Relaxed structures: Fm-3m Ag(100) on Immm Rb2PtS2(011)

11 cells of Ag(100) on 4 of Rb2PtS2(011), with [013] along [11-1]; the film is strained by −0.3% and −2.8% in the plane and +2.2% along its normal. The learned potential PET-MAD placed the film on the substrate, for up to three pairs of terminations. DFT then relaxed up to 6 Å on each side of the interface, with the rest of the substrate held and the rest of the film rigid, and the same atoms of each slab alone.

The interface (Ag66Pt16Rb32S32), relaxed in r2SCAN+rVV10:
146
Lattice="1.8208 6.0955 0 -12.7452 6.0955 0 0 0 48" pbc="T T F"
Rb -0.003 1.667 7.065
Rb -9.106 7.762 7.065
Rb -5.465 7.762 7.065
Rb -1.823 7.762 7.065
S -9.109 4.385 7.571
S -5.467 4.385 7.571
S -1.826 4.385 7.571
S -10.929 10.48 7.571
Pt -10.931 5.28 8.803
Pt -7.289 5.28 8.803
Pt -3.648 5.28 8.803
Pt -0.006 5.28 8.803
S -0.006 0.124 10.01
S -9.11 6.22 10.01
S -5.468 6.22 10.01
S -1.827 6.22 10.01
Rb -5.466 2.886 10.629
Rb -1.824 2.886 10.629
Rb -10.928 8.981 10.629
Rb -7.287 8.981 10.629
Rb -10.924 5.963 12.831
Rb -7.283 5.963 12.831
Rb -3.642 5.963 12.831
Rb 0 5.963 12.831
S -3.641 2.629 13.403
S 0 2.629 13.403
S -9.104 8.724 13.403
S -5.462 8.725 13.403
Pt -5.462 3.538 14.629
Pt -1.821 3.538 14.629
Pt -10.924 9.634 14.629
Pt -7.283 9.634 14.629
S -7.283 4.448 15.855
S -3.642 4.448 15.855
S 0 4.448 15.855
S -9.104 10.543 15.855
Rb 0 1.114 16.427
Rb -9.104 7.21 16.427
Rb -5.462 7.21 16.427
Rb -1.821 7.21 16.427
Rb -5.462 4.194 18.664
Rb -1.821 4.194 18.664
Rb -10.924 10.289 18.664
Rb -7.283 10.289 18.664
S -10.925 6.955 19.236
S -7.283 6.955 19.236
S -3.641 6.955 19.236
S 0 6.955 19.236
Pt -3.641 1.769 20.462
Pt 0 1.769 20.462
Pt -9.104 7.865 20.462
Pt -5.462 7.865 20.462
S -5.462 2.679 21.688
S -1.821 2.679 21.688
S -10.924 8.774 21.688
S -7.283 8.774 21.688
Rb -10.924 5.44 22.26
Rb -7.283 5.44 22.26
Rb -3.641 5.441 22.26
Rb 0 5.441 22.26
Rb -3.635 2.399 24.473
Rb 0 2.41 24.462
Rb -9.108 8.486 24.463
Rb -5.46 8.477 24.471
S -9.097 5.219 25.003
S -5.458 5.217 25.031
S -1.824 5.236 25.013
S -10.921 11.335 24.982
Pt -10.92 6.041 26.299
Pt -7.283 6.017 26.335
Pt -3.642 6.018 26.348
Pt 0.005 6.047 26.304
S 0.019 0.757 27.594
S -1.79 6.814 27.639
S -5.479 6.739 27.691
S -9.122 6.772 27.653
Rb -7.311 9.502 27.727
Rb -10.94 9.574 27.744
Rb -5.46 3.398 27.758
Rb -1.805 3.47 27.778
Ag -0.663 6.663 30.438
Ag -12.392 7.19 30.353
Ag -6.201 5.598 30.509
Ag -9.492 7.76 30.474
Ag -8.991 5.03 30.622
Ag -3.426 6.123 30.555
Ag -0.082 3.899 30.69
Ag -6.675 8.351 30.707
Ag -9.969 10.55 30.675
Ag -5.725 2.809 30.804
Ag -2.943 3.352 30.76
Ag -1.225 2.186 32.622
Ag 1.07 5.587 32.618
Ag -10.689 6.15 32.623
Ag -11.167 8.845 32.603
Ag -7.379 3.957 32.701
Ag -4.557 4.503 32.71
Ag -1.729 5.027 32.674
Ag -7.872 6.689 32.663
Ag -5.057 7.216 32.718
Ag -2.225 7.743 32.703
Ag -8.371 9.444 32.666
Ag -2.878 3.341 34.736
Ag -0.07 3.891 34.716
Ag -9.049 5.029 34.746
Ag -12.327 7.226 34.742
Ag -9.529 7.793 34.744
Ag -10.029 10.558 34.719
Ag -5.71 2.805 34.752
Ag -6.225 5.578 34.775
Ag -3.387 6.117 34.779
Ag -0.561 6.665 34.76
Ag -6.716 8.355 34.753
Ag -1.244 2.245 36.836
Ag -7.368 3.907 36.836
Ag -4.554 4.461 36.836
Ag -1.74 5.015 36.836
Ag 1.074 5.569 36.836
Ag -10.678 6.124 36.836
Ag -7.865 6.678 36.836
Ag -5.051 7.232 36.836
Ag -2.237 7.786 36.836
Ag -11.175 8.894 36.836
Ag -8.361 9.448 36.836
Ag -5.715 2.794 38.928
Ag -2.901 3.349 38.928
Ag -0.087 3.903 38.928
Ag -9.026 5.011 38.928
Ag -6.212 5.565 38.928
Ag -3.398 6.119 38.928
Ag -0.584 6.674 38.928
Ag -12.336 7.228 38.928
Ag -9.522 7.782 38.928
Ag -6.708 8.336 38.928
Ag -10.019 10.552 38.928
Ag -1.247 2.242 40.984
Ag -7.372 3.904 40.984
Ag -4.558 4.459 40.984
Ag -1.744 5.013 40.984
Ag 1.07 5.567 40.984
Ag -10.682 6.121 40.984
Ag -7.868 6.675 40.984
Ag -5.054 7.229 40.984
Ag -2.24 7.783 40.984
Ag -11.179 8.892 40.984
Ag -8.365 9.446 40.984

The strained slab of Fm-3m Ag(100) alone (Ag66), relaxed in r2SCAN+rVV10:
66
Lattice="1.8208 6.0955 0 -12.7452 6.0955 0 0 0 24" pbc="T T F"
Ag -5.712 2.801 6.808
Ag -2.898 3.356 6.808
Ag -0.084 3.91 6.808
Ag -9.022 5.018 6.808
Ag -6.208 5.572 6.808
Ag -3.395 6.126 6.808
Ag -0.581 6.68 6.808
Ag -12.333 7.235 6.808
Ag -9.519 7.789 6.808
Ag -6.705 8.343 6.808
Ag -10.015 10.559 6.808
Ag -1.242 2.246 8.865
Ag -7.366 3.909 8.865
Ag -4.552 4.463 8.865
Ag -1.738 5.017 8.865
Ag 1.076 5.571 8.865
Ag -10.676 6.125 8.865
Ag -7.862 6.679 8.865
Ag -5.048 7.233 8.865
Ag -2.235 7.788 8.865
Ag -11.173 8.896 8.865
Ag -8.359 9.45 8.865
Ag -5.709 2.8 10.956
Ag -2.896 3.354 10.956
Ag -0.082 3.909 10.956
Ag -9.02 5.017 10.956
Ag -6.206 5.571 10.956
Ag -3.392 6.125 10.956
Ag -0.578 6.679 10.956
Ag -12.33 7.233 10.956
Ag -9.517 7.787 10.956
Ag -6.703 8.342 10.956
Ag -10.013 10.558 10.956
Ag -1.239 2.246 13.044
Ag -7.363 3.909 13.044
Ag -4.55 4.463 13.044
Ag -1.736 5.017 13.044
Ag 1.078 5.571 13.044
Ag -10.674 6.125 13.044
Ag -7.86 6.679 13.044
Ag -5.046 7.234 13.044
Ag -2.232 7.788 13.044
Ag -11.171 8.896 13.044
Ag -8.357 9.45 13.044
Ag -5.711 2.796 15.136
Ag -2.897 3.35 15.136
Ag -0.083 3.905 15.136
Ag -9.021 5.013 15.136
Ag -6.207 5.567 15.136
Ag -3.393 6.121 15.136
Ag -0.579 6.675 15.136
Ag -12.331 7.229 15.136
Ag -9.518 7.784 15.136
Ag -6.704 8.338 15.136
Ag -10.014 10.554 15.136
Ag -1.243 2.244 17.192
Ag -7.367 3.906 17.192
Ag -4.553 4.46 17.192
Ag -1.739 5.014 17.192
Ag 1.075 5.569 17.192
Ag -10.677 6.123 17.192
Ag -7.864 6.677 17.192
Ag -5.05 7.231 17.192
Ag -2.236 7.785 17.192
Ag -11.174 8.893 17.192
Ag -8.36 9.448 17.192
